Relaxed structures from a DFT study of the aqueous cleavage of the Si-O bond of SiF2-O in the ring SiF2O(SiH2O)2 (a cluster model of strained SiO2) by water; 3 further explicit waters

They can include metastable forms and fragments. Learned potentials proposed many of the starting structures.

The reactants' complex (2 F, 12 H, 7 O and 3 Si atoms, singlet), relaxed in B3LYP-D4 in a continuum of water:
24
pbc="F F F"
F -0.762 0.798 1.597
Si -1.747 0.799 0.352
F -3.097 1.409 0.939
O -2.026 -0.691 -0.192
Si -1.761 -1.386 -1.687
O -1.265 -0.165 -2.676
Si -0.828 1.404 -2.427
O -1.204 1.742 -0.835
O 1.019 -0.397 -0.615
O 2.125 -0.284 3.025
O 0.793 -2.142 1.477
O 2.42 1.412 0.876
H -3.048 -1.91 -2.175
H -0.74 -2.437 -1.576
H -1.66 2.273 -3.277
H 0.607 1.616 -2.662
H 1.565 -0.712 -1.35
H 1.558 0.302 -0.168
H 1.597 -0.985 2.569
H 1.548 0.053 3.727
H -0.15 -2.237 1.679
H 0.824 -1.576 0.665
H 1.907 2.221 1.018
H 2.324 0.894 1.714

The products' complex (2 F, 12 H, 7 O and 3 Si atoms, singlet), relaxed in B3LYP-D4 in a continuum of water:
24
pbc="F F F"
F -1.899 2.08 2.562
Si -1.073 1.282 1.452
F 0.332 2.046 1.401
O -1.815 1.435 0.048
Si -2.004 1.307 -1.582
O -0.566 0.958 -2.268
Si 0.565 -0.166 -2.676
O 0.968 -1.095 -1.384
O -0.947 -2.149 0.261
O 2.715 -0.225 0.377
O -0.866 -0.225 1.953
O 1.713 -0.96 2.808
H -2.974 0.225 -1.838
H -2.462 2.614 -2.083
H 1.74 0.574 -3.178
H -0.014 -1.073 -3.687
H -0.276 -1.852 -0.402
H -1.786 -2.199 -0.223
H 1.631 -0.744 -0.709
H 2.774 0.743 0.367
H -0.948 -1.002 1.291
H 2.397 -0.455 1.288
H 0.779 -0.697 2.668
H 2.017 -0.422 3.555

An intermediate (2 F, 12 H, 7 O and 3 Si atoms, singlet), relaxed in B3LYP-D4 in a continuum of water:
24
pbc="F F F"
F -2.729 -1.045 -1.601
Si -1.256 -0.32 -1.125
F -2.069 1.098 -0.947
O -0.595 -0.659 -2.613
Si 0.827 -0.567 -3.415
O 1.996 -0.131 -2.332
Si 1.783 0.339 -0.758
O 0.181 0.466 -0.494
O -1.159 -1.44 0.143
O -0.018 0.733 3.397
O 0.164 -1.47 2.286
O -0.347 2.417 1.367
H 1.165 -1.89 -3.978
H 0.738 0.456 -4.478
H 2.399 -0.685 0.117
H 2.426 1.653 -0.55
H -0.353 -1.443 1.383
H -1.878 -2.091 0.162
H -0.198 1.419 2.688
H -0.784 0.752 3.993
H 0.086 -0.512 2.771
H 1.103 -1.639 2.091
H -1.238 2.787 1.266
H -0.246 1.771 0.628

An intermediate (2 F, 12 H, 7 O and 3 Si atoms, singlet), relaxed in B3LYP-D4 in a continuum of water:
24
pbc="F F F"
F 0.847 -1.479 -2.279
Si -0.193 -0.948 -1.063
F -1.392 -0.841 -2.158
O 0.723 0.402 -0.705
Si 2.209 0.41 0.023
O 2.458 -1.097 0.642
Si 1.605 -2.512 0.682
O 0.167 -2.221 -0.064
O -0.537 2.876 -1.285
O -2.827 1.708 -0.401
O -1.506 -0.455 0.15
O -0.356 -0.219 2.491
H 2.201 1.408 1.108
H 3.26 0.701 -0.971
H 2.371 -3.547 -0.04
H 1.357 -2.906 2.081
H -0.014 2.058 -1.151
H -0.464 3.068 -2.233
H -3.479 1.586 -1.109
H -2.092 2.239 -0.803
H -1.147 -0.349 1.085
H -2.064 0.367 -0.07
H -0.501 0.636 2.926
H -0.628 -0.883 3.144

An intermediate (2 F, 12 H, 7 O and 3 Si atoms, singlet), relaxed in B3LYP-D4 in a continuum of water:
24
pbc="F F F"
F -2.776 -1.24 -1.576
Si -1.363 -0.485 -1.101
F -2.168 0.85 -0.645
O -0.697 -0.506 -2.597
Si 0.685 -0.288 -3.447
O 1.9 -0.089 -2.342
Si 1.817 0.18 -0.726
O 0.192 0.469 -0.42
O -0.962 -1.651 0.007
O -0.154 0.974 3.504
O 0.263 -1.506 2.476
O -0.223 2.291 1.204
H 0.966 -1.491 -4.252
H 0.572 0.923 -4.282
H 2.27 -1.021 -0.005
H 2.559 1.392 -0.341
H -0.139 -1.541 1.577
H -1.561 -2.414 0.018
H -0.259 1.853 2.106
H -0.992 0.948 3.993
H -0.016 0.049 3.171
H 1.208 -1.671 2.336
H -1.089 2.709 1.072
H -0.032 1.262 0.27

A reactant or product on its own (2 F, 6 H, 4 O and 3 Si atoms, singlet), relaxed in B3LYP-D4 in a continuum of water:
15
pbc="F F F"
O -1.005 -1.692 0.689
Si 0.215 -2.148 -0.346
O 1.342 -0.964 -0.438
Si 1.764 0.611 -0.54
O 0.481 1.548 -0.116
Si -1.004 1.962 0.296
O -2.061 0.76 0.354
F -1.563 3.056 -0.724
F -0.946 2.736 1.694
H -0.887 -1.826 1.644
H -0.437 -2.315 -1.656
H 0.871 -3.369 0.155
H 2.126 0.934 -1.932
H 2.858 0.875 0.41
H -1.751 -0.17 0.51
